Relaxed structures: Pmn21 Cu2MgSiS4(010) on P42/nmc HfO2(101)

2 cells of Cu2MgSiS4(010) on 4 of HfO2(101), with [100] along [1-1-1]; the film is strained by +0.8% and −4.1% in the plane and +2.0% along its normal. The learned potential PET-MAD placed the film on the substrate, for up to three pairs of terminations. DFT then relaxed up to 6 Å on each side of the interface, with the rest of the substrate held and the rest of the film rigid, and the same atoms of each slab alone.

The interface (24 Cu, 56 Hf, 12 Mg, 112 O, 48 S and 12 Si atoms), relaxed in r2SCAN+rVV10:
264
Lattice="3.5642 6.265 0 -10.6927 6.265 0 0 0 51.84" pbc="T T F"
O -8.926 5.682 6.53
O -5.362 5.683 6.53
O -1.798 5.683 6.53
O 1.766 5.683 6.53
O -3.564 2.238 6.733
O 0 2.238 6.733
O -7.128 8.503 6.733
O -3.564 8.503 6.733
Hf -1.788 1.302 7.364
Hf -8.917 7.567 7.364
Hf -5.352 7.567 7.364
Hf -1.788 7.567 7.364
Hf -7.116 4.524 7.461
Hf -3.552 4.524 7.461
Hf 0.012 4.524 7.461
Hf -7.116 10.789 7.461
O -5.343 3.644 8.045
O -1.779 3.644 8.045
O 1.786 3.644 8.045
O -5.343 9.909 8.045
O -0.006 0.114 8.29
O -7.134 6.379 8.29
O -3.57 6.379 8.29
O -0.006 6.379 8.29
O -1.786 1.509 9.432
O -8.915 7.774 9.432
O -5.35 7.774 9.432
O -1.786 7.774 9.432
O -7.126 4.261 9.694
O -3.562 4.261 9.694
O 0.002 4.262 9.694
O -7.126 10.527 9.694
Hf 0.001 0.277 10.334
Hf -5.347 3.38 10.29
Hf -1.783 3.38 10.29
Hf 1.781 3.38 10.29
Hf -7.127 6.542 10.334
Hf -3.563 6.542 10.334
Hf 0.001 6.542 10.334
Hf -5.347 9.645 10.29
O -8.91 5.679 10.917
O -5.346 5.679 10.917
O -1.782 5.679 10.917
O 1.782 5.679 10.917
O -3.564 2.149 11.184
O 0 2.149 11.184
O -7.128 8.414 11.184
O -3.564 8.414 11.184
O -5.346 3.565 12.374
O -1.782 3.565 12.374
O 1.782 3.565 12.374
O -5.346 9.83 12.374
O 0 0.022 12.659
O -7.128 6.287 12.659
O -3.564 6.287 12.659
O 0 6.287 12.659
Hf -3.564 2.3 13.249
Hf 0 2.3 13.249
Hf -8.911 5.433 13.249
Hf -5.346 5.433 13.249
Hf -1.782 5.433 13.249
Hf 1.782 5.433 13.249
Hf -7.128 8.565 13.249
Hf -3.564 8.565 13.249
O -1.782 1.446 13.84
O -8.911 7.711 13.84
O -5.346 7.712 13.84
O -1.782 7.712 13.84
O -3.564 4.168 14.124
O 0 4.168 14.124
O -7.128 10.433 14.124
O -3.564 10.433 14.124
O -8.911 5.593 15.306
O -5.346 5.593 15.306
O -1.782 5.593 15.306
O 1.782 5.593 15.306
O 0 2.05 15.59
O -7.128 8.315 15.59
O -3.564 8.315 15.59
O 0 8.315 15.59
Hf -1.782 1.196 16.18
Hf -7.128 4.328 16.18
Hf -3.564 4.328 16.18
Hf 0 4.328 16.18
Hf -8.911 7.461 16.18
Hf -5.346 7.461 16.18
Hf -1.782 7.461 16.18
Hf -7.128 10.593 16.18
O -5.346 3.474 16.771
O -1.782 3.474 16.771
O 1.782 3.474 16.771
O -5.346 9.739 16.771
O -7.128 6.196 17.055
O -3.564 6.196 17.055
O 0 6.196 17.055
O -7.128 12.461 17.055
O -1.782 1.356 18.237
O -8.911 7.621 18.237
O -5.346 7.621 18.237
O -1.782 7.621 18.237
O -3.564 4.077 18.521
O 0 4.077 18.521
O -7.128 10.342 18.521
O -3.564 10.342 18.521
Hf 0 0.091 19.112
Hf -5.346 3.223 19.112
Hf -1.782 3.223 19.112
Hf 1.782 3.223 19.112
Hf -7.128 6.356 19.112
Hf -3.564 6.356 19.112
Hf 0 6.356 19.112
Hf -5.346 9.488 19.112
O -8.911 5.502 19.702
O -5.346 5.502 19.702
O -1.782 5.502 19.702
O 1.782 5.502 19.702
O 0 1.959 19.986
O -7.128 8.224 19.986
O -3.564 8.224 19.986
O 0 8.224 19.986
O -5.255 3.396 21.185
O -1.807 3.365 21.161
O 1.875 3.379 21.186
O -5.358 9.641 21.165
O -0.033 6.142 21.433
O -3.567 6.084 21.482
O -7.169 6.159 21.456
O -7.137 12.332 21.474
Hf -5.407 5.279 21.973
Hf 1.715 5.262 21.959
Hf -3.582 2.145 22.072
Hf -0.073 2.112 22.051
Hf -8.92 5.227 22.116
Hf -1.787 5.235 22.107
Hf -7.164 8.394 22.081
Hf -3.609 8.391 22.055
O -1.815 1.212 22.656
O -5.37 7.508 22.651
O -8.985 7.564 22.707
O -1.812 7.58 22.689
O -0.022 3.994 22.821
O -3.565 10.281 22.839
O -3.348 3.95 23.058
O -6.924 10.213 23.057
O -5.322 5.333 23.98
O 1.762 5.292 23.973
O -1.518 5.524 24.145
O -8.653 5.489 24.176
O -0.127 1.993 24.348
O -3.636 8.244 24.297
O -7.156 8.018 24.431
O 0.012 8.05 24.492
Hf -7.101 4.207 24.929
Hf 0.006 4.187 24.92
Hf 1.75 7.069 24.9
Hf -5.362 7.152 24.891
Hf -9.102 7.384 24.954
Hf -1.934 7.403 24.961
Hf -3.564 4.162 25.097
Hf -7.127 10.367 25.091
O -5.36 3.238 25.498
O 1.774 3.2 25.539
O -7.142 12.354 25.604
O -3.551 6.137 25.673
O -5.302 9.521 25.712
O -1.726 3.431 25.77
O 0.488 5.837 26.032
O -6.597 5.888 26.014
Cu -1.603 3.15 27.825
S -8.906 7.184 27.752
S -1.715 7.376 27.761
Cu -5.292 9.213 27.816
S -3.664 4.089 27.907
S -7.176 10.467 27.913
Cu -6.918 6.112 27.97
Cu 0.17 6.155 27.988
S -1.555 1.033 28.597
S -3.467 10.241 28.693
Si -6.91 12.386 28.749
Si -1.603 9.223 28.827
S -0.116 4.255 29.13
Mg -3.357 6.159 29.053
S -5.457 7.359 29.107
Mg -8.795 9.187 29.122
S -9.94 5.848 30.806
Mg 1.082 7.67 30.829
S -1.044 8.885 30.856
Mg -4.292 10.839 30.894
Si -0.713 4.56 31.165
Si -6.04 7.699 31.152
S -2.556 5.625 31.264
S -7.87 8.782 31.294
Cu -4.376 4.531 32.091
Cu -9.716 7.715 32.105
Cu -2.558 7.741 32.113
Cu -7.86 10.925 32.086
S -0.906 2.702 32.191
S 0.794 5.658 32.196
S -6.226 5.841 32.187
S -4.553 8.793 32.208
S -3.669 4.067 34.235
S -9.015 7.199 34.235
S -1.779 7.418 34.24
S -7.125 10.55 34.24
Cu -1.622 3.052 34.344
Cu 0.102 6.138 34.347
Cu -6.968 6.184 34.344
Cu -5.244 9.271 34.347
S 1.9 7.215 35.227
S -3.447 10.348 35.227
Si -1.609 9.262 35.297
Si -6.956 12.394 35.297
Mg -3.389 6.119 35.501
Mg -8.736 9.252 35.501
S -0.14 4.242 35.615
S -5.486 7.374 35.615
S -1.03 8.938 37.33
S -6.377 12.07 37.33
Mg 1.066 7.686 37.448
Mg -4.28 10.818 37.448
Si -0.717 4.562 37.649
Si -6.064 7.695 37.649
S -2.554 5.647 37.723
S -7.901 8.78 37.723
Cu -4.351 4.566 38.602
Cu -9.697 7.698 38.602
Cu -2.515 7.754 38.603
Cu -7.861 10.886 38.603
S -0.882 2.718 38.706
S 0.786 5.633 38.713
S -6.229 5.85 38.706
S -4.56 8.766 38.713
S -3.641 4.087 40.724
S -8.988 7.219 40.724
S -1.775 7.384 40.731
S -7.121 10.516 40.731
Cu -1.605 3.074 40.866
Cu 0.093 6.089 40.875
Cu -6.952 6.206 40.866
Cu -5.253 9.222 40.875
S 1.92 7.201 41.679
Si -1.588 9.251 41.737
S -3.426 10.333 41.679
Si -6.934 12.383 41.737
Mg -3.373 6.113 42.076
Mg -8.719 9.245 42.076
S -0.142 4.232 42.175
S -5.489 7.365 42.175
S -0.976 8.905 43.758
S -6.322 12.037 43.758
Mg 1.161 7.638 43.951
Mg -4.185 10.771 43.951
Si -0.692 4.552 44.248
Si -6.038 7.684 44.248
S -2.558 5.643 44.365
S -7.904 8.775 44.365
Cu 0.764 1.579 44.55
Cu -4.582 4.712 44.55
Cu 2.583 4.726 44.553
Cu -2.763 7.858 44.553
S -0.935 2.736 45.312
S 0.755 5.673 45.311
S -6.281 5.869 45.312
S -4.592 8.806 45.311

The strained slab of Pmn21 Cu2MgSiS4(010) alone (24 Cu, 12 Mg, 48 S and 12 Si atoms), relaxed in r2SCAN+rVV10:
96
Lattice="3.5642 6.265 0 -10.6927 6.265 0 0 0 30.72" pbc="T T F"
S -3.715 4.129 6.524
S -9.061 7.262 6.523
S -1.852 7.441 6.522
S -7.198 10.575 6.522
Cu -1.876 3.159 7.244
Cu -7.221 6.292 7.244
Cu -0.124 6.288 7.244
Cu -5.47 9.421 7.244
S 1.88 7.224 7.468
S -3.466 10.357 7.469
Si -1.593 9.26 7.584
Si -6.939 12.393 7.584
Mg -3.322 6.091 7.884
Mg -8.668 9.224 7.883
S -0.105 4.222 8.06
S -5.45 7.355 8.06
S -1.058 8.951 9.657
S -6.405 12.084 9.657
Mg 1.057 7.698 9.752
Mg -4.289 10.831 9.752
Si -0.713 4.567 10.09
S -2.551 5.646 10.14
Si -6.059 7.7 10.09
S -7.898 8.779 10.14
Cu -4.376 4.546 10.97
Cu -9.722 7.679 10.969
Cu -2.524 7.781 10.969
Cu -7.87 10.914 10.969
S -0.901 2.7 11.096
S 0.795 5.67 11.104
S -6.247 5.833 11.096
S -4.551 8.803 11.104
S -3.685 4.076 13.122
S -9.031 7.208 13.122
S -1.795 7.426 13.127
S -7.142 10.559 13.127
Cu -1.638 3.06 13.231
Cu 0.086 6.147 13.233
Cu -6.985 6.193 13.231
Cu -5.261 9.28 13.233
S 1.883 7.224 14.113
S -3.463 10.356 14.113
Si -1.626 9.271 14.184
Si -6.972 12.403 14.184
Mg -3.406 6.128 14.388
Mg -8.752 9.26 14.388
S -0.156 4.25 14.502
S -5.503 7.383 14.502
S -1.047 8.946 16.216
S -6.393 12.079 16.216
Mg 1.05 7.694 16.335
Mg -4.296 10.827 16.335
Si -0.734 4.571 16.535
Si -6.08 7.704 16.535
S -2.571 5.656 16.609
S -7.917 8.789 16.609
Cu -4.367 4.575 17.488
Cu -9.714 7.707 17.488
Cu -2.532 7.763 17.489
Cu -7.878 10.895 17.489
S -0.899 2.727 17.593
S 0.769 5.642 17.6
S -6.245 5.859 17.593
S -4.577 8.774 17.6
S -3.658 4.095 19.611
S -9.004 7.228 19.611
S -1.791 7.393 19.617
S -7.137 10.525 19.617
Cu -1.622 3.082 19.753
Cu 0.077 6.098 19.762
Cu -6.968 6.215 19.753
Cu -5.269 9.231 19.762
S 1.904 7.209 20.566
Si -1.604 9.259 20.624
S -3.442 10.342 20.566
Si -6.95 12.392 20.624
Mg -3.389 6.122 20.962
Mg -8.736 9.254 20.962
S -0.159 4.241 21.061
S -5.505 7.373 21.061
S -0.992 8.913 22.645
S -6.339 12.046 22.645
Mg 1.145 7.647 22.837
Mg -4.201 10.779 22.837
Si -0.708 4.561 23.134
Si -6.055 7.693 23.134
S -2.574 5.652 23.252
S -7.921 8.784 23.252
Cu 0.747 1.588 23.436
Cu -4.599 4.721 23.436
Cu 2.567 4.734 23.44
Cu -2.78 7.867 23.44
S -0.951 2.745 24.199
S 0.738 5.682 24.198
S -6.298 5.878 24.199
S -4.608 8.814 24.198
